Relaxed structures from a DFT study of Pt on Si's site at the Lomer edge dislocation in Si (Fd-3m)

They can include metastable forms and reference structures, such as a clean host or a free molecule. Learned potentials proposed many of the starting structures, and made any amorphous part.

The defect in the dipole's cell (PtSi559), relaxed in r2SCAN:
560
Lattice="19.118 -19.3038 -1.9265 19.1181 19.3038 1.9234 0 0 15.3992" pbc="T T T"
Si 19.198 -17.247 -0.002
Si 21.213 -15.864 -0.002
Si 17.39 -15.838 -0.002
Si 15.895 -11.674 -0.001
Si 19.628 -11.734 -0.002
Si 23.467 -11.729 -0.003
Si 12.129 -11.551 -0.001
Si 25.448 -10.367 -0.002
Si 10.193 -10.293 -0.001
Si 14.053 -10.285 -0.001
Si 17.784 -10.312 -0.002
Si 21.551 -10.34 -0.003
Si 8.27 -6.477 0
Si 12.115 -6.469 -0.001
Si 15.833 -6.292 -0.001
Si 19.537 -6.182 -0.002
Si 23.407 -6.163 -0.003
Si 27.367 -6.047 -0.002
Si 31.28 -6.036 -0.002
Si 10.191 -5.24 0
Si 6.488 -5.027 0
Si 13.898 -5.017 -0.001
Si 17.588 -4.796 -0.002
Si 21.404 -4.799 -0.002
Si 25.315 -4.756 -0.003
Si 33.341 -4.74 -0.002
Si 29.323 -4.574 -0.002
Si 8.998 -1.246 -0.001
Si 11.379 -1.245 0
Si 5.407 -0.768 0
Si 22.786 -0.774 -0.002
Si 1.54 -0.71 0
Si 14.964 -0.749 -0.001
Si 35.906 -0.666 -0.003
Si 18.881 -0.556 0
Si 26.708 -0.563 -0.003
Si 31.968 -0.543 -0.003
Si 20.2 2.054 1.797
Si 18.849 -18.591 1.923
Si 17.579 -14.482 1.923
Si 21.392 -14.493 1.923
Si 19.53 -13.102 1.923
Si 23.393 -13.132 1.923
Si 15.827 -12.986 1.924
Si 10.194 -9.012 1.924
Si 14.054 -8.999 1.923
Si 17.785 -8.974 1.923
Si 21.553 -8.948 1.922
Si 25.451 -8.932 1.923
Si 29.316 -8.93 1.924
Si 8.258 -7.753 1.926
Si 12.125 -7.744 1.924
Si 15.899 -7.609 1.922
Si 19.63 -7.552 1.922
Si 23.473 -7.565 1.922
Si 27.383 -7.488 1.925
Si 10.192 -3.995 1.925
Si 6.581 -3.726 1.925
Si 13.809 -3.714 1.922
Si 17.413 -3.404 1.895
Si 21.247 -3.419 1.917
Si 25.215 -3.38 1.939
Si 33.469 -3.342 1.923
Si 29.329 -3.115 1.926
Si 8.503 -2.48 1.924
Si 11.88 -2.478 1.925
Si 4.985 -2.101 1.925
Si 15.4 -2.082 1.918
Si 23.142 -2.071 1.922
Si 19.249 -1.991 1.901
Si 35.573 -2.02 1.922
Si 27.089 -1.908 1.925
Si 31.576 -1.895 1.923
Si 7.931 1.895 1.924
Si 12.429 1.9 1.925
Si 3.934 2.022 1.925
Si 16.415 2.045 1.925
Si 24.106 2.063 1.897
Si 34.522 2.103 1.922
Si 27.624 2.473 1.917
Si 31.007 2.485 1.925
Si 10.181 3.113 1.925
Si 6.038 3.344 1.924
Si 14.315 3.354 1.927
Si 22.09 3.392 1.872
Si 18.245 3.473 1.923
Si 25.69 3.703 1.916
Si 32.928 3.729 1.924
Si 29.311 3.992 1.921
Si 8.254 7.485 1.924
Si 12.125 7.486 1.925
Si 16.025 7.58 1.927
Si 19.874 7.56 1.923
Si 23.608 7.615 1.922
Si 27.38 7.743 1.922
Si 10.192 8.927 1.925
Si 14.049 8.941 1.926
Si 17.951 8.955 1.925
Si 21.721 8.979 1.923
Si 25.453 9.002 1.924
Si 23.679 12.989 1.923
Si 16.113 13.135 1.924
Si 19.976 13.105 1.924
Si 18.114 14.496 1.924
Si 21.927 14.484 1.924
Si 19.197 -17.247 3.848
Si 21.213 -15.864 3.848
Si 17.389 -15.838 3.848
Si 15.895 -11.673 3.849
Si 19.627 -11.734 3.848
Si 23.467 -11.729 3.848
Si 12.128 -11.551 3.848
Si 25.447 -10.367 3.848
Si 14.052 -10.285 3.848
Si 17.784 -10.31 3.848
Si 21.55 -10.339 3.847
Si 12.116 -6.468 3.848
Si 15.841 -6.281 3.836
Si 19.535 -6.18 3.843
Si 23.405 -6.162 3.847
Si 31.28 -6.035 3.85
Si 13.899 -5.016 3.847
Si 17.597 -4.777 3.83
Si 21.402 -4.797 3.842
Si 33.341 -4.74 3.848
Si 8.998 -1.246 3.849
Si 11.38 -1.245 3.85
Si 5.407 -0.767 3.85
Si 14.97 -0.756 3.847
Si 1.539 -0.71 3.85
Si 18.844 -0.695 3.844
Si 22.732 -0.681 3.812
Si 35.905 -0.665 3.847
Si 26.674 -0.549 3.843
Si 31.965 -0.542 3.847
Si 7.541 0.544 3.849
Si 12.832 0.548 3.848
Si 3.601 0.668 3.85
Si 16.774 0.682 3.841
Si 20.657 0.712 3.767
Si 24.534 0.758 3.84
Si 34.098 0.769 3.847
Si 28.125 1.246 3.845
Si 30.507 1.248 3.847
Si 10.185 4.574 3.85
Si 6.165 4.742 3.849
Si 21.9 4.771 3.822
Si 25.604 5.009 3.839
Si 33.018 5.03 3.848
Si 29.312 5.239 3.846
Si 8.226 6.038 3.85
Si 19.968 6.184 3.842
Si 23.661 6.274 3.827
Si 27.385 6.465 3.845
Si 31.233 6.476 3.846
Si 21.722 10.314 3.848
Si 25.453 10.286 3.849
Si 16.038 11.733 3.85
Si 19.878 11.737 3.849
Si 23.611 11.675 3.848
Si 22.117 15.84 3.849
Si 18.294 15.867 3.849
Si 20.309 17.249 3.848
Si 8.269 -6.48 3.852
Si 27.368 -6.049 3.857
Si 10.19 -5.242 3.85
Si 6.488 -5.028 3.85
Si 25.315 -4.76 3.86
Si 29.322 -4.575 3.85
Si 14.202 4.747 3.853
Si 18.086 4.823 3.857
Si 12.145 6.04 3.851
Si 16.09 6.179 3.854
Si 17.954 10.345 3.85
Si 14.055 10.372 3.851
Si 12.132 11.822 3.851
Si 20.304 2.049 5.742
Si 18.849 -18.591 5.773
Si 17.579 -14.481 5.773
Si 21.392 -14.493 5.773
Si 19.53 -13.102 5.773
Si 23.393 -13.132 5.772
Si 15.827 -12.986 5.774
Si 10.192 -9.014 5.773
Si 14.057 -8.993 5.769
Si 17.785 -8.971 5.771
Si 21.551 -8.947 5.772
Si 25.45 -8.932 5.773
Si 29.315 -8.93 5.776
Si 8.251 -7.763 5.774
Si 12.124 -7.744 5.773
Si 15.903 -7.6 5.765
Si 23.471 -7.564 5.772
Si 19.629 -7.548 5.771
Si 27.383 -7.489 5.778
Si 10.19 -3.994 5.774
Si 6.58 -3.725 5.774
Si 13.805 -3.716 5.773
Si 17.392 -3.443 5.769
Si 21.219 -3.429 5.769
Si 25.168 -3.341 5.769
Si 33.465 -3.341 5.772
Si 29.317 -3.11 5.772
Si 8.501 -2.479 5.774
Si 11.879 -2.478 5.774
Si 4.984 -2.101 5.774
Si 15.399 -2.09 5.771
Si 19.204 -2.04 5.771
Si 23.057 -2.011 5.761
Si 35.57 -2.019 5.772
Si 27.063 -1.894 5.771
Si 31.57 -1.892 5.772
Si 7.934 1.895 5.774
Si 12.441 1.896 5.774
Si 3.935 2.022 5.774
Si 16.443 2.025 5.772
Si 24.107 2.089 5.767
Si 34.522 2.103 5.772
Si 27.626 2.479 5.771
Si 31.003 2.481 5.772
Si 10.187 3.111 5.774
Si 6.04 3.344 5.774
Si 14.335 3.345 5.774
Si 18.286 3.437 5.767
Si 22.116 3.446 5.765
Si 25.699 3.716 5.77
Si 32.925 3.727 5.772
Si 29.314 3.996 5.772
Si 8.254 7.485 5.775
Si 12.126 7.485 5.776
Si 16.028 7.574 5.779
Si 19.876 7.552 5.771
Si 23.598 7.593 5.761
Si 27.377 7.74 5.77
Si 10.192 8.927 5.776
Si 14.051 8.938 5.777
Si 17.953 8.95 5.773
Si 21.721 8.973 5.771
Si 25.444 8.988 5.766
Si 29.308 9.009 5.771
Si 23.679 12.987 5.774
Si 16.113 13.135 5.775
Si 19.976 13.104 5.775
Si 18.114 14.495 5.774
Si 21.928 14.483 5.774
Si 19.198 -17.247 7.698
Si 21.214 -15.864 7.697
Si 17.39 -15.838 7.698
Si 15.895 -11.67 7.698
Si 19.626 -11.732 7.697
Si 23.466 -11.729 7.697
Si 12.132 -11.546 7.699
Si 25.447 -10.367 7.697
Si 10.192 -10.293 7.7
Si 14.057 -10.276 7.698
Si 17.784 -10.307 7.698
Si 21.549 -10.338 7.697
Si 8.268 -6.481 7.696
Si 12.114 -6.469 7.698
Si 15.83 -6.296 7.698
Si 19.532 -6.183 7.698
Si 23.399 -6.16 7.697
Si 27.353 -6.033 7.697
Si 31.276 -6.033 7.697
Si 10.188 -5.243 7.697
Si 6.487 -5.028 7.698
Si 13.897 -5.018 7.698
Si 17.582 -4.8 7.698
Si 21.398 -4.796 7.697
Si 25.291 -4.734 7.697
Si 33.339 -4.739 7.697
Si 29.315 -4.57 7.697
Si 8.999 -1.246 7.698
Si 11.38 -1.245 7.699
Si 5.407 -0.767 7.699
Si 14.972 -0.76 7.698
Si 1.539 -0.71 7.699
Si 18.846 -0.703 7.698
Si 22.723 -0.669 7.698
Si 35.904 -0.665 7.696
Si 26.668 -0.545 7.697
Si 31.963 -0.542 7.697
Si 7.541 0.544 7.699
Si 12.836 0.546 7.699
Si 3.601 0.668 7.699
Si 16.78 0.673 7.698
Si 20.656 0.709 7.698
Si 24.531 0.763 7.698
Si 34.098 0.77 7.697
Si 28.123 1.247 7.697
Si 30.506 1.247 7.697
Si 10.189 4.572 7.699
Si 6.166 4.742 7.699
Si 14.212 4.74 7.699
Si 18.109 4.801 7.698
Si 21.919 4.801 7.699
Si 25.607 5.015 7.698
Si 33.018 5.029 7.697
Si 29.316 5.242 7.698
Si 8.228 6.036 7.699
Si 12.151 6.035 7.699
Si 16.106 6.165 7.699
Si 19.973 6.187 7.699
Si 23.674 6.294 7.698
Si 27.389 6.467 7.698
Si 31.236 6.48 7.698
Si 17.956 10.341 7.699
Si 21.723 10.308 7.698
Si 25.444 10.27 7.698
Si 14.055 10.373 7.7
Si 16.039 11.731 7.699
Si 19.879 11.734 7.699
Si 23.611 11.671 7.698
Si 12.131 11.822 7.7
Si 22.116 15.841 7.698
Si 18.292 15.867 7.699
Si 20.308 17.25 7.698
Si 18.849 -18.592 9.623
Si 17.578 -14.481 9.622
Si 21.392 -14.493 9.622
Si 19.53 -13.101 9.622
Si 23.392 -13.132 9.622
Si 15.827 -12.985 9.622
Si 10.195 -9.011 9.624
Si 14.059 -8.993 9.627
Si 17.785 -8.972 9.624
Si 21.551 -8.947 9.622
Si 25.45 -8.932 9.621
Si 29.316 -8.931 9.617
Si 8.259 -7.752 9.623
Si 12.126 -7.743 9.624
Si 15.904 -7.599 9.631
Si 23.471 -7.564 9.621
Si 19.629 -7.549 9.624
Si 27.383 -7.49 9.615
Si 10.189 -3.996 9.623
Si 6.58 -3.725 9.623
Si 13.804 -3.717 9.624
Si 17.392 -3.443 9.627
Si 21.22 -3.429 9.626
Si 25.168 -3.341 9.625
Si 33.465 -3.341 9.622
Si 29.318 -3.11 9.622
Si 8.502 -2.48 9.623
Si 11.878 -2.48 9.623
Si 4.984 -2.101 9.624
Si 15.398 -2.09 9.625
Si 19.205 -2.04 9.626
Si 23.057 -2.011 9.634
Si 35.57 -2.02 9.621
Si 27.063 -1.894 9.623
Si 31.571 -1.893 9.622
Si 7.934 1.894 9.623
Si 12.441 1.896 9.623
Si 3.935 2.022 9.624
Si 16.443 2.025 9.624
Si 24.107 2.088 9.629
Si 34.522 2.103 9.621
Si 27.626 2.478 9.623
Si 31.004 2.481 9.623
Si 10.187 3.111 9.623
Si 6.04 3.344 9.623
Si 14.336 3.344 9.624
Si 18.286 3.437 9.63
Si 22.116 3.446 9.632
Si 25.699 3.716 9.625
Si 32.925 3.727 9.622
Si 29.314 3.995 9.623
Si 8.254 7.484 9.623
Si 12.128 7.482 9.622
Si 16.029 7.573 9.619
Si 19.877 7.552 9.626
Si 23.599 7.593 9.635
Si 27.378 7.74 9.624
Si 10.195 8.922 9.623
Si 14.052 8.937 9.621
Si 17.953 8.95 9.625
Si 21.722 8.973 9.626
Si 25.445 8.989 9.629
Si 23.679 12.987 9.622
Si 16.112 13.136 9.623
Si 19.975 13.104 9.622
Si 18.113 14.495 9.623
Si 21.927 14.483 9.622
Si 20.304 2.05 9.654
Si 19.198 -17.247 11.547
Si 21.213 -15.864 11.547
Si 17.39 -15.839 11.547
Si 15.895 -11.673 11.548
Si 19.628 -11.734 11.547
Si 23.467 -11.729 11.546
Si 12.129 -11.55 11.548
Si 25.447 -10.366 11.546
Si 10.193 -10.293 11.549
Si 14.053 -10.284 11.548
Si 17.784 -10.31 11.548
Si 21.55 -10.339 11.547
Si 8.271 -6.477 11.549
Si 12.117 -6.468 11.549
Si 23.405 -6.163 11.547
Si 27.368 -6.049 11.537
Si 31.28 -6.037 11.544
Si 10.192 -5.24 11.549
Si 6.489 -5.027 11.549
Si 25.315 -4.76 11.533
Si 33.341 -4.74 11.546
Si 29.323 -4.576 11.543
Si 8.998 -1.246 11.548
Si 11.38 -1.246 11.548
Si 5.407 -0.767 11.549
Si 14.97 -0.756 11.549
Si 1.539 -0.71 11.549
Si 35.905 -0.666 11.546
Si 31.965 -0.542 11.547
Si 7.541 0.543 11.548
Si 12.832 0.548 11.549
Si 3.601 0.667 11.549
Si 34.099 0.769 11.546
Si 28.126 1.245 11.548
Si 30.508 1.247 11.548
Si 10.185 4.573 11.548
Si 6.164 4.742 11.548
Si 14.203 4.746 11.546
Si 18.087 4.822 11.541
Si 33.018 5.031 11.545
Si 29.313 5.241 11.548
Si 8.226 6.037 11.548
Si 12.146 6.038 11.547
Si 16.091 6.178 11.544
Si 27.386 6.465 11.55
Si 31.234 6.479 11.546
Si 17.954 10.345 11.548
Si 21.722 10.314 11.548
Si 25.453 10.286 11.547
Si 14.056 10.372 11.545
Si 16.037 11.733 11.548
Si 19.878 11.737 11.547
Si 23.611 11.675 11.547
Si 12.132 11.821 11.546
Si 22.116 15.84 11.547
Si 18.292 15.867 11.548
Si 20.308 17.249 11.547
Si 15.842 -6.28 11.56
Si 19.536 -6.18 11.552
Si 13.9 -5.015 11.551
Si 17.598 -4.777 11.565
Si 21.403 -4.797 11.552
Si 18.844 -0.695 11.552
Si 22.733 -0.68 11.584
Si 26.675 -0.549 11.551
Si 16.774 0.681 11.555
Si 20.658 0.713 11.629
Si 24.534 0.758 11.556
Si 21.9 4.771 11.575
Si 25.604 5.009 11.555
Si 19.968 6.184 11.555
Si 23.662 6.274 11.568
Si 18.85 -18.592 13.473
Si 17.579 -14.482 13.472
Si 21.392 -14.493 13.472
Si 19.53 -13.102 13.472
Si 23.392 -13.132 13.471
Si 15.827 -12.987 13.473
Si 10.194 -9.012 13.474
Si 14.055 -8.999 13.473
Si 17.786 -8.974 13.473
Si 21.553 -8.948 13.472
Si 25.451 -8.933 13.471
Si 29.315 -8.93 13.47
Si 8.258 -7.752 13.474
Si 12.125 -7.744 13.473
Si 15.899 -7.609 13.475
Si 19.63 -7.552 13.473
Si 23.473 -7.565 13.472
Si 27.383 -7.488 13.469
Si 10.193 -3.994 13.474
Si 6.581 -3.725 13.474
Si 13.809 -3.713 13.475
Si 17.414 -3.403 13.5
Si 21.248 -3.419 13.477
Si 25.215 -3.381 13.455
Si 33.469 -3.342 13.472
Si 29.33 -3.115 13.468
Si 8.503 -2.48 13.473
Si 11.881 -2.477 13.474
Si 4.985 -2.101 13.474
Si 15.401 -2.082 13.478
Si 23.142 -2.071 13.473
Si 19.249 -1.991 13.495
Si 35.573 -2.02 13.471
Si 27.089 -1.908 13.469
Si 31.576 -1.895 13.471
Si 7.931 1.895 13.473
Si 12.429 1.9 13.472
Si 3.934 2.022 13.474
Si 16.416 2.045 13.472
Si 24.106 2.063 13.498
Si 34.522 2.103 13.471
Si 27.625 2.473 13.476
Si 31.007 2.485 13.47
Si 10.181 3.112 13.473
Si 6.038 3.344 13.473
Si 14.316 3.353 13.471
Si 22.091 3.393 13.525
Si 18.247 3.472 13.474
Si 25.691 3.703 13.478
Si 32.928 3.729 13.469
Si 29.312 3.993 13.472
Si 8.254 7.485 13.472
Si 12.125 7.485 13.472
Si 16.025 7.58 13.47
Si 19.874 7.56 13.474
Si 23.609 7.615 13.474
Si 27.38 7.743 13.473
Si 10.192 8.927 13.471
Si 14.049 8.941 13.471
Si 17.951 8.955 13.473
Si 21.721 8.979 13.473
Si 25.453 9.002 13.471
Si 23.679 12.989 13.472
Si 16.113 13.135 13.473
Si 19.976 13.105 13.473
Si 18.113 14.496 13.473
Si 21.927 14.484 13.473
Si 20.203 2.054 13.601
Si 7.541 0.544 15.399
Si 12.826 0.553 15.399
Si 3.602 0.668 15.399
Si 16.759 0.703 15.398
Pt 20.82 0.66 15.4
Si 24.562 0.7 15.397
Si 34.1 0.769 15.396
Si 28.143 1.238 15.396
Si 30.519 1.253 15.397
Si 10.184 4.574 15.398
Si 6.164 4.742 15.398
Si 14.2 4.749 15.398
Si 18.076 4.837 15.398
Si 21.924 4.817 15.398
Si 25.608 5.014 15.397
Si 33.019 5.029 15.396
Si 29.315 5.24 15.397
Si 8.225 6.038 15.398
Si 12.143 6.04 15.398
Si 16.084 6.188 15.398
Si 19.965 6.193 15.398
Si 23.681 6.304 15.398
Si 27.389 6.467 15.397
Si 31.235 6.477 15.396
Si 17.954 10.345 15.398
Si 21.722 10.316 15.398
Si 25.453 10.286 15.398
Si 14.055 10.372 15.398
Si 16.037 11.734 15.398
Si 19.878 11.738 15.398
Si 23.611 11.676 15.397
Si 12.132 11.822 15.398
Si 22.117 15.841 15.398
Si 18.293 15.867 15.398
Si 20.309 17.25 15.398
